Relaxed point defects in MgBeSi2As4 (I-4)

Each is one defect in a periodic cell, named by the atoms that it adds and removes. Nearby atoms may have rearranged, and its site needn't be the most stable one. Unless it was free, the lattice is the bulk crystal's, which may come from another functional.

Ge in place of one As atom (As23Be6GeMg6Si12, charge +1), relaxed in r2SCAN:
48
Lattice="2.7882 -8.3646 -5.4421 2.7882 8.3646 -5.4421 8.3646 -2.7882 5.4421" pbc="T T T"
Be 5.668 -2.816 -8.168
Si 8.364 -0.105 -8.226
Ge 6.455 1.007 -7.178
As 9.9 -1.361 -6.951
As 4.658 -0.965 -7.038
As 4.23 4.179 -6.943
As 6.888 -4.199 -6.812
Mg 2.947 -2.654 -5.557
Mg 8.193 2.629 -5.488
Si 5.562 5.487 -5.499
Si 5.575 -5.577 -5.424
Mg 8.422 -2.734 -5.405
Mg 2.796 2.773 -5.38
Si 5.678 0.1 -5.088
As 12.465 -1.24 -4.096
As 4.246 6.781 -4.079
As 6.894 -6.87 -3.975
As 4.219 -4.261 -4.026
As 9.85 -4.271 -3.955
As 9.755 1.243 -4.026
As 6.892 4.225 -4.016
As 6.979 -1.337 -3.84
As 4.185 1.313 -3.818
Be 2.685 -5.516 -2.82
Si 11.146 -2.682 -2.752
Be 8.367 -5.577 -2.721
Si 5.565 -2.839 -2.665
Be 2.745 -0.04 -2.655
Be 8.392 0.002 -2.632
Si 5.583 2.809 -2.621
As 9.698 -6.96 -1.471
As 9.651 4.119 -1.492
As 7.024 -4.231 -1.414
As 4.061 -1.49 -1.433
As 9.642 -1.463 -1.388
As 1.492 1.457 -1.436
As 7.094 1.451 -1.385
Si 8.346 -8.315 -0.076
Si 8.339 -2.839 0.02
Mg 5.557 -0.02 0.022
Si 8.402 2.807 0.028
Mg 11.144 5.551 -0.023
As 9.736 -4.1 1.423
As 7.027 -1.521 1.45
As 9.731 1.527 1.501
Si 8.343 -5.601 2.667
Be 5.587 -2.825 2.68
Si 8.367 -0.003 2.724

Ge in place of one As atom (As63Be16GeMg16Si32, charge -1), relaxed in r2SCAN:
128
Lattice="0 -11.1528 -10.8843 -11.1528 0 -10.8843 11.1528 0 -10.8843" pbc="T T T"
Si 2.749 -11.109 -29.892
Ge 1.254 -9.743 -28.678
Si 0.022 -11.122 -27.238
Mg -2.759 -8.381 -27.206
Mg 2.777 -8.38 -27.231
Si 0.002 -5.592 -27.21
As 4.234 -9.868 -25.763
As 1.345 -6.866 -25.751
As -1.348 -9.898 -25.743
Si -5.57 -8.361 -24.489
Si -0.01 -8.378 -24.507
Si 5.576 -8.378 -24.499
Be -2.783 -5.582 -24.498
Si 0.002 -2.797 -24.489
As -4.074 -9.712 -23.216
As 1.505 -9.715 -23.228
As 7.079 -9.713 -23.227
As -1.506 -7.03 -23.221
As 4.073 -7.027 -23.226
As 1.508 -4.149 -23.231
Mg -5.588 -11.15 -21.767
Si -8.352 -8.367 -21.762
Si -2.792 -8.367 -21.769
Si 2.786 -8.37 -21.775
Si 8.358 -8.385 -21.766
Mg -5.572 -5.58 -21.77
Mg 0 -5.582 -21.774
Mg 5.576 -5.589 -21.769
Si 2.773 -2.802 -21.77
Mg 0.019 -0.011 -21.73
As -7.02 -9.656 -20.322
As -1.45 -9.655 -20.316
As 4.131 -9.652 -20.318
As 9.71 -9.64 -20.311
As -4.128 -7.084 -20.31
As 1.45 -7.083 -20.314
As 7.024 -7.085 -20.312
As -1.443 -4.073 -20.32
As 4.13 -4.081 -20.321
As 1.475 -1.52 -20.308
Be -5.585 -8.374 -19.062
Be 0 -8.368 -19.055
Si -8.36 -5.585 -19.053
Si -2.786 -5.573 -19.054
Be 0 -2.776 -19.058
Be 5.581 -8.37 -19.05
Si 2.792 -5.577 -19.044
Si 8.36 -5.576 -19.036
Si -2.767 -0.011 -19.042
As -4.298 -9.811 -17.776
As 1.285 -9.81 -17.777
As 6.87 -9.811 -17.778
As -6.852 -6.923 -17.776
As -1.283 -6.923 -17.781
As 4.298 -6.925 -17.773
As 9.87 -6.922 -17.789
As -4.285 -4.226 -17.777
As 1.285 -4.226 -17.778
As 6.85 -4.227 -17.782
As -1.29 -1.36 -17.761
As 4.296 -1.349 -17.804
Mg -2.789 -8.37 -16.329
Mg 2.793 -8.367 -16.321
Si -5.574 -5.576 -16.341
Si 0.002 -5.576 -16.331
Si 5.576 -5.572 -16.324
Mg -8.365 -2.798 -16.327
Mg -2.786 -2.789 -16.319
Mg 2.789 -2.759 -16.331
Mg 8.359 -2.792 -16.326
Si -5.57 0 -16.327
Si 5.559 -0.015 -16.339
As -1.339 -9.872 -14.87
As 4.241 -9.872 -14.868
As -4.239 -6.862 -14.88
As 1.339 -6.862 -14.873
As 6.926 -6.866 -14.884
As -6.913 -4.3 -14.875
As -1.339 -4.302 -14.867
As 4.228 -4.287 -14.877
As 9.812 -4.295 -14.879
As -4.239 -1.287 -14.863
As 1.316 -1.285 -14.875
As 6.913 -1.282 -14.875
Si 0.003 -8.368 -13.598
Be -8.366 -5.585 -13.616
Be -2.788 -5.588 -13.612
Be 2.791 -5.578 -13.612
Si -5.582 -2.793 -13.6
Si 0.008 -2.79 -13.608
Si 5.577 -2.789 -13.609
Be -2.789 -0.002 -13.6
Be 2.78 -0.01 -13.629
Be 8.366 -0.008 -13.609
As 1.506 -9.713 -12.325
As -1.511 -7.03 -12.33
As 4.074 -7.02 -12.34
As -4.071 -4.143 -12.336
As 1.506 -4.139 -12.335
As 7.086 -4.136 -12.341
As -7.088 -1.452 -12.331
As -1.508 -1.454 -12.332
As 4.067 -1.444 -12.341
As 9.659 -1.44 -12.329
Mg -0.001 -5.577 -10.889
Si -2.789 -2.795 -10.882
Si 2.793 -2.796 -10.888
Si 8.366 -2.789 -10.887
Mg 0 -0.004 -10.89
Mg 5.58 -0.006 -10.891
As 1.455 -7.066 -9.451
As -1.449 -4.078 -9.428
As 4.135 -4.072 -9.429
As -4.132 -1.508 -9.434
As 1.452 -1.507 -9.433
As 7.029 -1.502 -9.434
Be 0 -8.346 -8.175
Be -5.581 -2.79 -8.171
Be 0.006 -2.796 -8.17
Be 5.585 -2.788 -8.173
Si -2.795 -0.004 -8.161
Si 2.793 -0.004 -8.163
As 1.284 -4.242 -6.893
As -1.281 -1.352 -6.895
As 4.298 -1.351 -6.891
Si -0.001 -0.004 -5.443
As 1.342 -1.287 -3.989
Be 2.788 -0.001 -2.721

Ge in place of one As atom (As63Be16GeMg16Si32, atomic moments summing to 0.5 μB), relaxed in r2SCAN:
128
Lattice="0 -11.1528 -10.8843 -11.1528 0 -10.8843 11.1528 0 -10.8843" pbc="T T T"
Si -2.773 -11.135 -29.924
Ge 1.146 -9.857 -28.776
Mg -2.775 -8.372 -27.2
Mg 2.758 -8.37 -27.24
Si 0.025 -11.135 -27.122
As 4.208 -9.887 -25.788
As 1.314 -6.882 -25.774
As -1.369 -9.881 -25.712
Si -0.021 -8.372 -24.474
Si 5.555 -8.373 -24.51
As -4.078 -9.708 -23.214
As 1.502 -9.714 -23.217
As 7.068 -9.713 -23.237
As -1.51 -7.012 -23.205
As 4.062 -7.026 -23.233
As 1.5 -4.153 -23.24
Si -8.358 -8.371 -21.77
Si -2.793 -8.366 -21.766
Si 2.784 -8.367 -21.77
Mg -5.575 -5.578 -21.767
Mg 0 -5.571 -21.756
As -7.007 -9.655 -20.331
As -1.451 -9.65 -20.313
As 4.126 -9.648 -20.315
As 9.711 -9.629 -20.328
As -4.123 -7.077 -20.311
As 1.448 -7.083 -20.312
As 7.015 -7.081 -20.32
As -1.442 -4.059 -20.305
As 4.132 -4.083 -20.327
As 1.472 -1.515 -20.331
Be -5.571 -8.374 -19.067
Be 0 -8.367 -19.052
Be 5.574 -8.364 -19.054
Be 0.021 -2.777 -19.056
Si -2.781 -5.574 -19.046
Si 2.792 -5.577 -19.049
Si 8.346 -5.568 -19.049
As -4.298 -9.814 -17.779
As 1.283 -9.809 -17.777
As 6.863 -9.798 -17.775
As -6.867 -6.933 -17.804
As -1.28 -6.922 -17.777
As 4.296 -6.921 -17.775
As 9.847 -6.908 -17.786
As -4.296 -4.233 -17.781
As 1.291 -4.227 -17.778
As 6.848 -4.228 -17.781
As 4.311 -1.375 -17.79
As -1.238 -1.307 -17.777
Si 5.58 -11.148 -16.327
Mg -2.79 -8.369 -16.333
Mg 2.789 -8.365 -16.325
Si -5.588 -5.585 -16.335
Si 0.004 -5.573 -16.33
Si 5.574 -5.573 -16.323
Mg -2.772 -2.775 -16.341
Mg 2.79 -2.778 -16.325
Mg 8.36 -2.792 -16.33
Si 5.573 -0.021 -16.34
As -1.341 -9.869 -14.876
As 4.239 -9.868 -14.871
As -4.25 -6.867 -14.885
As 1.34 -6.858 -14.874
As 6.921 -6.858 -14.872
As -6.921 -4.302 -14.881
As -1.341 -4.29 -14.879
As 4.233 -4.29 -14.867
As 9.808 -4.294 -14.873
As -4.231 -1.286 -14.878
As 6.916 -1.286 -14.872
As 1.343 -1.31 -14.833
Si 0.001 -8.366 -13.609
Si 5.578 -8.362 -13.604
Be -8.373 -5.596 -13.633
Be -2.796 -5.579 -13.629
Be 2.79 -5.58 -13.61
Be 8.364 -5.575 -13.606
Si -5.575 -2.796 -13.617
Si -0.001 -2.803 -13.584
Si 5.58 -2.789 -13.601
Be -2.804 -0.011 -13.585
Be 2.789 -0.011 -13.601
As -1.515 -7.019 -12.352
As -7.083 -1.455 -12.351
As 1.508 -9.711 -12.338
As 4.072 -7.019 -12.336
As -4.073 -4.141 -12.346
As 1.511 -4.145 -12.327
As 7.086 -4.131 -12.328
As -1.511 -1.454 -12.324
As 4.081 -1.442 -12.326
As 9.651 -1.437 -12.336
Si -2.803 -8.36 -10.903
Mg -5.581 -5.586 -10.901
Mg -0.014 -5.575 -10.896
Si -8.362 -2.808 -10.907
Si -2.797 -2.797 -10.884
Si 2.791 -2.788 -10.886
Si 8.372 -2.78 -10.882
Mg -11.141 -0.003 -10.875
Mg -5.582 -0.01 -10.896
Mg -0.003 -0.007 -10.879
Mg 5.585 0.001 -10.873
As 1.458 -7.056 -9.457
As -1.455 -4.076 -9.432
As 4.134 -4.065 -9.43
As -4.134 -1.509 -9.435
As 1.451 -1.509 -9.428
As 7.04 -1.495 -9.419
Be -0.018 -8.279 -8.192
Si 2.784 -5.568 -8.175
Be -5.573 -2.801 -8.181
Be -0.004 -2.791 -8.172
Be 5.582 -2.781 -8.169
Si -8.341 -0.006 -8.156
Si -2.793 -0.005 -8.166
Si 2.789 -0.001 -8.161
As 1.279 -4.231 -6.896
As -1.285 -1.349 -6.896
As 4.298 -1.343 -6.891
Si -0.014 -5.576 -5.454
Mg 2.788 -2.79 -5.448
Si -0.002 -0.003 -5.446
As 1.34 -1.287 -3.994
Si -0.002 -2.789 -2.725
Be -2.788 -0.001 -2.732
Be 2.787 -0.002 -2.732
